Relaxed structures from a DFT study of V on Ag's site at the coherent twin boundary on (111) in Ag (Fm-3m)

They can include metastable forms and reference structures, such as a clean host or a free molecule. Learned potentials proposed many of the starting structures, and made any amorphous part.

A guest at one site (Ag167V, net moment 3.5 μB), relaxed in r2SCAN:
168
Lattice="8.7081 -5.0276 0 0 10.0552 0 0 0 33.2044" pbc="T T T"
Ag 2.903 0.005 -0.003
Ag 1.456 2.511 -0.003
Ag 4.35 2.511 -0.003
Ag 5.805 -3.352 2.359
Ag 1.457 -0.829 2.359
Ag 4.349 -0.829 2.359
Ag 7.257 -0.838 2.359
Ag 0.011 1.676 2.359
V 2.903 1.676 2.359
Ag 5.795 1.676 2.359
Ag 1.457 4.18 2.359
Ag 4.349 4.18 2.359
Ag 7.257 4.19 2.359
Ag 0 6.703 2.359
Ag 2.903 6.703 2.359
Ag 2.903 -1.673 4.726
Ag 5.808 -1.676 4.727
Ag 1.456 0.84 4.72
Ag 4.35 0.84 4.72
Ag 7.258 0.836 4.727
Ag 2.903 3.347 4.72
Ag 0.003 3.35 4.726
Ag 5.803 3.35 4.726
Ag 8.706 3.351 4.727
Ag 1.452 5.868 4.727
Ag 4.353 5.868 4.727
Ag 7.255 5.864 4.727
Ag 4.354 -2.512 7.101
Ag 7.258 -2.514 7.101
Ag 2.903 0.001 7.102
Ag 5.806 -0.001 7.102
Ag 1.452 2.513 7.102
Ag 4.353 2.513 7.102
Ag 7.255 2.513 7.101
Ag 0.001 5.027 7.101
Ag 2.903 5.029 7.102
Ag 5.804 5.027 7.101
Ag 8.707 5.027 7.102
Ag 1.452 7.543 7.101
Ag 2.903 -1.677 9.477
Ag 5.806 -1.677 9.477
Ag 1.451 0.838 9.476
Ag 4.354 0.838 9.476
Ag 7.258 0.838 9.477
Ag -0.001 3.352 9.477
Ag 2.903 3.352 9.476
Ag 5.806 3.352 9.477
Ag 8.707 3.35 9.477
Ag 1.451 5.867 9.477
Ag 4.355 5.867 9.477
Ag 7.255 5.865 9.477
Ag 1.451 -0.838 11.847
Ag 4.354 -0.838 11.847
Ag 7.257 -0.838 11.847
Ag 0 1.676 11.847
Ag 2.903 1.676 11.848
Ag 5.806 1.676 11.847
Ag 1.451 4.19 11.847
Ag 4.354 4.19 11.847
Ag 7.257 4.19 11.847
Ag 2.903 6.703 11.847
Ag 5.805 -3.352 11.851
Ag 0 6.703 11.851
Ag 4.353 -2.514 14.219
Ag 7.257 -2.513 14.219
Ag 0 0 14.218
Ag 2.903 0 14.219
Ag 5.805 0 14.218
Ag 1.451 2.514 14.219
Ag 4.354 2.514 14.219
Ag 7.256 2.514 14.219
Ag 0 5.027 14.219
Ag 2.903 5.027 14.218
Ag 5.806 5.027 14.219
Ag 1.452 7.542 14.219
Ag 7.257 -4.19 16.59
Ag 2.903 -1.677 16.591
Ag 5.805 -1.675 16.59
Ag 1.452 0.838 16.59
Ag 4.353 0.838 16.59
Ag 7.256 0.838 16.59
Ag -0.001 3.352 16.591
Ag 2.903 3.351 16.59
Ag 5.806 3.352 16.591
Ag 1.452 5.865 16.59
Ag 4.354 5.865 16.59
Ag 0 8.38 16.59
Ag 5.805 -3.352 18.961
Ag 1.451 -0.838 18.961
Ag 4.354 -0.838 18.961
Ag 7.257 -0.838 18.961
Ag 0 1.676 18.961
Ag 2.903 1.676 18.961
Ag 5.805 1.676 18.961
Ag 1.452 4.189 18.961
Ag 4.354 4.189 18.961
Ag 7.257 4.19 18.961
Ag 0 6.703 18.961
Ag 2.903 6.703 18.961
Ag 4.354 -2.513 21.332
Ag 7.257 -2.514 21.332
Ag -0.001 0 21.332
Ag 2.903 0.001 21.332
Ag 5.806 0 21.332
Ag 1.452 2.513 21.332
Ag 4.353 2.513 21.332
Ag 7.256 2.514 21.332
Ag 0 5.027 21.332
Ag 2.903 5.028 21.332
Ag 5.805 5.027 21.332
Ag 1.452 7.542 21.332
Ag 2.903 -1.675 23.708
Ag 5.806 -1.675 23.708
Ag 1.452 0.838 23.707
Ag 4.354 0.838 23.707
Ag 7.257 0.837 23.708
Ag 0 3.352 23.708
Ag 2.903 3.351 23.707
Ag 5.805 3.352 23.708
Ag 8.707 3.352 23.708
Ag 1.452 5.866 23.708
Ag 4.353 5.866 23.708
Ag 7.257 5.864 23.708
Ag 4.355 -2.513 26.083
Ag 7.257 -2.515 26.083
Ag 0.001 0 26.083
Ag 2.903 0 26.084
Ag 5.805 0 26.083
Ag 1.451 2.514 26.084
Ag 4.354 2.514 26.084
Ag 7.256 2.513 26.083
Ag 0.001 5.028 26.083
Ag 2.903 5.027 26.083
Ag 5.804 5.028 26.083
Ag 1.451 7.542 26.083
Ag 5.805 -3.352 28.454
Ag 1.451 -0.838 28.455
Ag 4.354 -0.838 28.455
Ag 7.256 -0.837 28.451
Ag 0 1.676 28.455
Ag 2.903 1.676 28.454
Ag 5.806 1.676 28.455
Ag 1.451 4.19 28.455
Ag 4.354 4.19 28.455
Ag 7.258 4.19 28.451
Ag 0 6.703 28.454
Ag 2.903 6.702 28.451
Ag 7.258 -4.189 30.825
Ag 5.805 -1.675 30.825
Ag 8.707 -1.675 30.824
Ag 1.452 0.838 30.824
Ag 4.354 0.838 30.824
Ag 7.256 0.838 30.825
Ag 2.903 3.351 30.824
Ag 5.807 3.352 30.824
Ag 1.452 5.864 30.825
Ag 4.354 5.864 30.825
Ag 0.001 8.38 30.825
Ag 2.903 8.378 30.824
Ag 7.255 -2.512 33.195
Ag 0.002 0.001 33.196
Ag 5.803 0.001 33.196
Ag 8.706 0 33.195
Ag 7.258 2.515 33.195
Ag 2.903 5.025 33.196
Ag 5.807 5.028 33.195
Ag 1.452 7.539 33.195
Ag 4.353 7.539 33.195

A guest at one site (Ag167V, net moment 3.5 μB), relaxed in r2SCAN:
168
Lattice="8.7081 -5.0276 0 0 10.0552 0 0 0 33.2044" pbc="T T T"
Ag 5.804 -3.351 2.36
Ag 1.451 -0.838 2.361
Ag 4.352 -0.838 2.362
Ag 7.257 -0.84 2.362
Ag 0 1.676 2.361
Ag 2.904 1.676 2.36
Ag 5.807 1.677 2.362
Ag 1.451 4.188 2.362
Ag 4.356 4.19 2.362
Ag 7.257 4.19 2.361
Ag 0 6.702 2.36
Ag 2.901 6.705 2.362
Ag 7.262 -4.192 4.738
Ag 2.898 -1.673 4.735
Ag 5.802 -1.675 4.731
Ag 1.447 0.835 4.738
Ag 4.356 0.841 4.731
Ag 7.258 0.835 4.731
Ag 0 3.347 4.735
Ag 2.906 3.352 4.731
Ag 5.81 3.354 4.735
Ag 1.45 5.862 4.731
Ag 4.352 5.868 4.731
Ag 0 8.385 4.738
Ag 4.349 -2.511 7.104
Ag 7.258 -2.525 7.104
V 0 0 7.104
Ag 2.893 0.005 7.104
Ag 5.805 0 7.104
Ag 1.45 2.503 7.104
Ag 4.359 2.517 7.104
Ag 7.266 2.52 7.104
Ag 0 5.021 7.104
Ag 2.903 5.028 7.104
Ag 5.815 5.032 7.104
Ag 1.442 7.548 7.104
Ag 7.262 -4.192 9.471
Ag 2.898 -1.673 9.473
Ag 5.802 -1.675 9.478
Ag 1.447 0.835 9.471
Ag 4.356 0.841 9.478
Ag 7.258 0.835 9.478
Ag 0 3.347 9.473
Ag 2.906 3.352 9.478
Ag 5.81 3.354 9.473
Ag 1.45 5.862 9.478
Ag 4.352 5.868 9.478
Ag 0 8.385 9.471
Ag 5.804 -3.351 11.848
Ag 1.451 -0.838 11.848
Ag 4.352 -0.838 11.846
Ag 7.257 -0.84 11.846
Ag 0 1.676 11.848
Ag 2.904 1.676 11.848
Ag 5.807 1.677 11.846
Ag 1.451 4.188 11.846
Ag 4.356 4.19 11.846
Ag 7.257 4.19 11.848
Ag 0 6.702 11.848
Ag 2.901 6.705 11.846
Ag 4.353 -2.513 14.221
Ag 7.256 -2.513 14.217
Ag 0 0 14.218
Ag 2.903 0 14.217
Ag 5.805 0 14.216
Ag 1.452 2.514 14.217
Ag 4.355 2.514 14.221
Ag 7.257 2.513 14.217
Ag 0 5.026 14.221
Ag 2.903 5.028 14.216
Ag 5.805 5.028 14.217
Ag 1.452 7.541 14.217
Ag 7.257 -4.19 16.588
Ag 2.902 -1.675 16.589
Ag 5.806 -1.676 16.589
Ag 1.451 0.838 16.588
Ag 4.354 0.837 16.589
Ag 7.256 0.839 16.589
Ag 0 3.351 16.589
Ag 2.902 3.352 16.589
Ag 5.806 3.352 16.589
Ag 1.452 5.866 16.589
Ag 4.354 5.865 16.589
Ag 0 8.379 16.588
Ag 5.805 -3.352 18.96
Ag 1.451 -0.838 18.961
Ag 4.354 -0.839 18.96
Ag 7.258 -0.838 18.96
Ag 0 1.675 18.961
Ag 2.903 1.676 18.96
Ag 5.805 1.677 18.96
Ag 1.45 4.19 18.96
Ag 4.354 4.189 18.96
Ag 7.257 4.19 18.961
Ag 0 6.703 18.96
Ag 2.903 6.704 18.96
Ag 4.354 -2.514 21.332
Ag 7.257 -2.514 21.331
Ag 0 0 21.332
Ag 2.903 0 21.331
Ag 5.805 0 21.329
Ag 1.452 2.514 21.331
Ag 4.354 2.514 21.332
Ag 7.257 2.514 21.331
Ag 0 5.028 21.332
Ag 2.903 5.028 21.329
Ag 5.805 5.028 21.331
Ag 1.451 7.541 21.331
Ag 7.257 -4.19 23.706
Ag 2.902 -1.676 23.706
Ag 5.806 -1.675 23.706
Ag 1.451 0.838 23.706
Ag 4.354 0.837 23.706
Ag 7.256 0.838 23.706
Ag 0 3.351 23.706
Ag 2.902 3.352 23.706
Ag 5.806 3.352 23.706
Ag 1.452 5.866 23.706
Ag 4.354 5.865 23.706
Ag 0 8.38 23.706
Ag 4.354 -2.514 26.08
Ag 7.257 -2.514 26.082
Ag 0 0 26.081
Ag 2.903 0 26.082
Ag 5.805 0 26.083
Ag 1.452 2.514 26.082
Ag 4.354 2.514 26.08
Ag 7.257 2.514 26.082
Ag 0 5.028 26.08
Ag 2.903 5.028 26.083
Ag 5.805 5.028 26.082
Ag 1.451 7.541 26.082
Ag 5.805 -3.352 28.453
Ag 1.451 -0.838 28.452
Ag 4.354 -0.839 28.453
Ag 7.258 -0.838 28.453
Ag 0 1.675 28.452
Ag 2.903 1.676 28.453
Ag 5.805 1.677 28.453
Ag 1.45 4.19 28.453
Ag 4.354 4.189 28.453
Ag 7.257 4.19 28.452
Ag 0 6.703 28.453
Ag 2.903 6.704 28.453
Ag 7.257 -4.19 30.825
Ag 2.902 -1.675 30.824
Ag 5.806 -1.676 30.824
Ag 1.451 0.838 30.825
Ag 4.354 0.837 30.824
Ag 7.256 0.839 30.824
Ag 0 3.351 30.824
Ag 2.902 3.352 30.824
Ag 5.806 3.352 30.824
Ag 1.452 5.866 30.824
Ag 4.354 5.865 30.824
Ag 0 8.379 30.825
Ag 4.353 -2.513 33.192
Ag 7.256 -2.513 33.196
Ag 0 0 33.195
Ag 2.903 0 33.196
Ag 5.805 0 33.196
Ag 1.452 2.514 33.196
Ag 4.355 2.514 33.192
Ag 7.257 2.513 33.196
Ag 0 5.026 33.192
Ag 2.903 5.028 33.196
Ag 5.805 5.028 33.196
Ag 1.452 7.541 33.196

A guest at one site (Ag167V, net moment 3.5 μB), relaxed in r2SCAN:
168
Lattice="8.7081 -5.0276 0 0 10.0552 0 0 0 33.2044" pbc="T T T"
Ag 5.804 -3.35 2.361
Ag 1.451 -0.833 2.368
Ag 4.352 -0.837 2.362
Ag 7.255 -0.838 2.361
Ag 0.004 1.673 2.368
Ag 2.898 1.673 2.368
Ag 5.807 1.677 2.361
Ag 1.451 4.187 2.362
Ag 4.356 4.19 2.361
Ag 7.259 4.191 2.362
Ag 0.001 6.702 2.361
Ag 2.902 6.702 2.361
Ag 7.268 -4.19 4.729
Ag 2.897 -1.667 4.729
Ag 5.805 -1.676 4.729
V 1.451 0.838 4.73
Ag 4.343 0.838 4.729
Ag 7.257 0.838 4.729
Ag 0.005 3.342 4.729
Ag 2.897 3.342 4.729
Ag 5.805 3.352 4.729
Ag 1.451 5.866 4.729
Ag 4.354 5.866 4.729
Ag 0.006 8.389 4.729
Ag 4.356 -2.514 7.101
Ag 7.259 -2.515 7.102
Ag 0.004 0.002 7.095
Ag 2.898 0.002 7.095
Ag 5.806 -0.001 7.101
Ag 1.451 2.509 7.095
Ag 4.351 2.512 7.102
Ag 7.255 2.514 7.101
Ag 0.001 5.029 7.101
Ag 2.902 5.029 7.101
Ag 5.804 5.026 7.101
Ag 1.451 7.544 7.102
Ag 2.904 -1.676 9.48
Ag 5.806 -1.676 9.472
Ag 1.451 0.838 9.475
Ag 4.355 0.837 9.48
Ag 7.257 0.838 9.474
Ag 0.001 3.353 9.48
Ag 2.902 3.353 9.48
Ag 5.804 3.351 9.472
Ag 8.706 3.352 9.48
Ag 1.451 5.867 9.472
Ag 4.354 5.866 9.474
Ag 7.256 5.864 9.48
Ag 5.803 -3.35 11.847
Ag 1.451 -0.838 11.846
Ag 4.354 -0.838 11.849
Ag 7.254 -0.837 11.847
Ag 0 1.676 11.846
Ag 2.903 1.676 11.846
Ag 5.807 1.677 11.847
Ag 1.451 4.19 11.849
Ag 4.356 4.191 11.847
Ag 7.256 4.189 11.849
Ag 0 6.701 11.847
Ag 2.902 6.701 11.847
Ag 4.353 -2.514 14.219
Ag 7.257 -2.514 14.217
Ag 0 0 14.218
Ag 2.903 0 14.218
Ag 5.805 0.001 14.219
Ag 1.451 2.514 14.218
Ag 4.354 2.514 14.217
Ag 7.258 2.514 14.219
Ag -0.001 5.026 14.219
Ag 2.903 5.026 14.219
Ag 5.806 5.029 14.219
Ag 1.451 7.542 14.217
Ag 7.257 -4.189 16.59
Ag 2.902 -1.675 16.59
Ag 5.806 -1.676 16.588
Ag 1.451 0.838 16.588
Ag 4.353 0.838 16.59
Ag 7.257 0.838 16.591
Ag 0 3.351 16.59
Ag 2.903 3.351 16.59
Ag 5.805 3.352 16.588
Ag 1.451 5.866 16.588
Ag 4.354 5.866 16.591
Ag 0 8.38 16.59
Ag 5.806 -3.351 18.961
Ag 1.451 -0.837 18.961
Ag 4.355 -0.838 18.961
Ag 7.257 -0.839 18.961
Ag 0.001 1.675 18.961
Ag 2.902 1.675 18.961
Ag 5.805 1.676 18.961
Ag 1.451 4.191 18.961
Ag 4.354 4.189 18.961
Ag 7.256 4.189 18.961
Ag 0.001 6.704 18.961
Ag 2.902 6.704 18.961
Ag 4.354 -2.514 21.332
Ag 7.258 -2.514 21.331
Ag 0 0 21.332
Ag 2.903 0 21.332
Ag 5.806 0 21.332
Ag 1.451 2.514 21.332
Ag 4.353 2.513 21.331
Ag 7.257 2.513 21.332
Ag 0 5.028 21.332
Ag 2.903 5.028 21.332
Ag 5.805 5.028 21.332
Ag 1.451 7.542 21.331
Ag 7.256 -4.19 23.707
Ag 2.903 -1.676 23.707
Ag 5.806 -1.676 23.706
Ag 1.451 0.838 23.706
Ag 4.354 0.838 23.707
Ag 7.257 0.838 23.709
Ag 0 3.352 23.707
Ag 2.903 3.352 23.707
Ag 5.805 3.351 23.706
Ag 1.451 5.866 23.706
Ag 4.354 5.866 23.709
Ag 0 8.379 23.707
Ag 4.355 -2.513 26.082
Ag 7.257 -2.514 26.083
Ag 0.001 0 26.082
Ag 2.902 0 26.082
Ag 5.805 -0.001 26.082
Ag 1.451 2.513 26.082
Ag 4.354 2.514 26.083
Ag 7.256 2.515 26.082
Ag 0.001 5.028 26.082
Ag 2.902 5.028 26.082
Ag 5.806 5.026 26.082
Ag 1.451 7.542 26.083
Ag 5.806 -3.353 28.453
Ag 1.451 -0.838 28.454
Ag 4.353 -0.837 28.453
Ag 7.258 -0.838 28.453
Ag 0 1.676 28.454
Ag 2.903 1.676 28.454
Ag 5.805 1.675 28.453
Ag 1.451 4.189 28.453
Ag 4.353 4.19 28.453
Ag 7.258 4.19 28.453
Ag -0.001 6.704 28.453
Ag 2.903 6.704 28.453
Ag 7.256 -4.19 30.826
Ag 2.903 -1.676 30.826
Ag 5.804 -1.675 30.821
Ag 1.451 0.838 30.824
Ag 4.354 0.838 30.826
Ag 7.257 0.838 30.825
Ag 0 3.352 30.826
Ag 2.903 3.352 30.826
Ag 5.807 3.352 30.821
Ag 1.451 5.864 30.821
Ag 4.354 5.866 30.825
Ag 0 8.379 30.826
Ag 4.353 -2.513 33.196
Ag 7.256 -2.513 33.194
Ag 0 0 33.195
Ag 2.902 0 33.195
Ag 5.804 0 33.196
Ag 1.451 2.513 33.195
Ag 4.355 2.515 33.194
Ag 7.258 2.515 33.196
Ag 0 5.026 33.196
Ag 2.902 5.026 33.196
Ag 5.807 5.028 33.196
Ag 1.451 7.54 33.194

A guest at one site (Ag167V, net moment 3.5 μB), relaxed in r2SCAN:
168
Lattice="8.7081 -5.0276 0 0 10.0552 0 0 0 33.2044" pbc="T T T"
Ag 1.447 -0.835 2.35
Ag 0 1.671 2.35
Ag 7.261 4.192 2.35
Ag 5.808 -3.353 2.356
Ag 4.355 -0.84 2.357
Ag 7.257 -0.836 2.357
Ag 2.9 1.674 2.356
Ag 5.803 1.675 2.357
Ag 1.451 4.192 2.357
Ag 4.353 4.188 2.357
Ag 0 6.706 2.356
Ag 2.905 6.703 2.357
Ag 7.257 -4.19 4.727
Ag 2.904 -1.677 4.727
Ag 5.806 -1.677 4.726
Ag 1.451 0.838 4.727
Ag 4.353 0.838 4.726
Ag 7.257 0.839 4.726
Ag 0 3.353 4.727
Ag 2.902 3.351 4.726
Ag 5.804 3.351 4.727
Ag 1.451 5.867 4.726
Ag 4.355 5.865 4.726
Ag 0 8.38 4.727
Ag 4.356 -2.515 7.105
Ag 7.257 -2.513 7.1
Ag 0 0 7.102
Ag 2.903 0 7.1
Ag 5.805 0 7.102
Ag 1.451 2.514 7.1
Ag 4.352 2.513 7.105
Ag 7.256 2.514 7.1
Ag 0 5.029 7.105
Ag 2.903 5.028 7.102
Ag 5.805 5.027 7.1
Ag 1.452 7.541 7.1
Ag 7.257 -4.19 9.476
Ag 2.903 -1.676 9.476
Ag 5.807 -1.676 9.478
Ag 1.451 0.838 9.476
Ag 4.353 0.837 9.478
Ag 7.256 0.839 9.478
Ag 0 3.352 9.476
Ag 2.901 3.352 9.478
Ag 5.805 3.352 9.476
Ag 1.452 5.867 9.478
Ag 4.355 5.864 9.478
Ag 0 8.379 9.476
Ag 5.806 -3.352 11.849
Ag 1.451 -0.838 11.848
Ag 4.354 -0.839 11.848
Ag 7.258 -0.838 11.848
Ag 0 1.676 11.848
Ag 2.903 1.676 11.849
Ag 5.805 1.677 11.848
Ag 1.45 4.19 11.848
Ag 4.354 4.189 11.848
Ag 7.257 4.19 11.848
Ag 0 6.704 11.849
Ag 2.903 6.704 11.848
Ag 4.354 -2.514 14.221
Ag 7.257 -2.514 14.219
Ag 0 0 14.22
Ag 2.903 0 14.219
Ag 5.805 0 14.218
Ag 1.451 2.514 14.219
Ag 4.354 2.514 14.221
Ag 7.257 2.514 14.219
Ag 0 5.028 14.221
Ag 2.903 5.028 14.218
Ag 5.805 5.028 14.219
Ag 1.451 7.541 14.219
Ag 7.257 -4.19 16.59
Ag 2.902 -1.675 16.591
Ag 5.806 -1.675 16.59
Ag 1.451 0.838 16.59
Ag 4.354 0.837 16.59
Ag 7.256 0.838 16.59
Ag 0 3.351 16.591
Ag 2.902 3.352 16.59
Ag 5.806 3.352 16.591
Ag 1.452 5.866 16.59
Ag 4.354 5.865 16.59
Ag 0 8.38 16.59
Ag 5.804 -3.351 18.961
Ag 1.45 -0.837 18.962
Ag 4.354 -0.838 18.962
Ag 7.257 -0.838 18.962
Ag 0 1.675 18.962
Ag 2.904 1.676 18.961
Ag 5.805 1.676 18.962
Ag 1.451 4.19 18.962
Ag 4.354 4.189 18.962
Ag 7.258 4.19 18.962
Ag 0 6.702 18.961
Ag 2.903 6.704 18.962
Ag 4.354 -2.514 21.334
Ag 7.257 -2.514 21.332
Ag 0 0 21.335
Ag 2.902 0 21.332
Ag 5.805 0 21.332
Ag 1.451 2.513 21.332
Ag 4.354 2.514 21.334
Ag 7.257 2.514 21.332
Ag 0 5.028 21.334
Ag 2.903 5.028 21.332
Ag 5.806 5.028 21.332
Ag 1.451 7.542 21.332
Ag 7.257 -4.19 23.709
Ag 2.902 -1.675 23.708
Ag 5.806 -1.676 23.708
Ag 1.451 0.838 23.709
Ag 4.354 0.837 23.708
Ag 7.256 0.839 23.708
Ag 0 3.351 23.708
Ag 2.902 3.352 23.708
Ag 5.806 3.352 23.708
Ag 1.452 5.866 23.708
Ag 4.354 5.865 23.708
Ag 0 8.379 23.709
Ag 4.353 -2.513 26.08
Ag 7.256 -2.513 26.085
Ag 0 0 26.084
Ag 2.903 0 26.085
Ag 5.805 0 26.084
Ag 1.452 2.514 26.085
Ag 4.355 2.514 26.08
Ag 7.257 2.513 26.085
Ag 0 5.026 26.08
Ag 2.903 5.028 26.084
Ag 5.805 5.028 26.085
Ag 1.451 7.541 26.085
Ag 5.804 -3.351 28.453
Ag 1.451 -0.838 28.454
Ag 4.353 -0.838 28.455
Ag 7.257 -0.839 28.455
Ag 0 1.675 28.454
Ag 2.904 1.677 28.453
Ag 5.806 1.677 28.455
Ag 1.451 4.188 28.455
Ag 4.355 4.19 28.455
Ag 7.257 4.19 28.454
Ag 0 6.702 28.453
Ag 2.902 6.704 28.455
Ag 7.261 -4.192 30.831
Ag 2.9 -1.674 30.825
Ag 5.803 -1.675 30.824
Ag 1.447 0.835 30.831
Ag 4.355 0.84 30.824
Ag 7.257 0.836 30.824
Ag 0 3.349 30.825
Ag 2.905 3.352 30.824
Ag 5.808 3.353 30.825
Ag 1.451 5.864 30.824
Ag 4.353 5.867 30.824
Ag 0 8.384 30.831
Ag 4.354 -2.514 33.193
Ag 7.262 -2.523 33.193
V 0 0 33.193
Ag 2.892 0 33.193
Ag 5.805 0 33.193
Ag 1.446 2.505 33.193
Ag 4.354 2.514 33.193
Ag 7.262 2.523 33.193
Ag 0 5.028 33.193
Ag 2.903 5.028 33.193
Ag 5.816 5.028 33.193
Ag 1.446 7.551 33.193
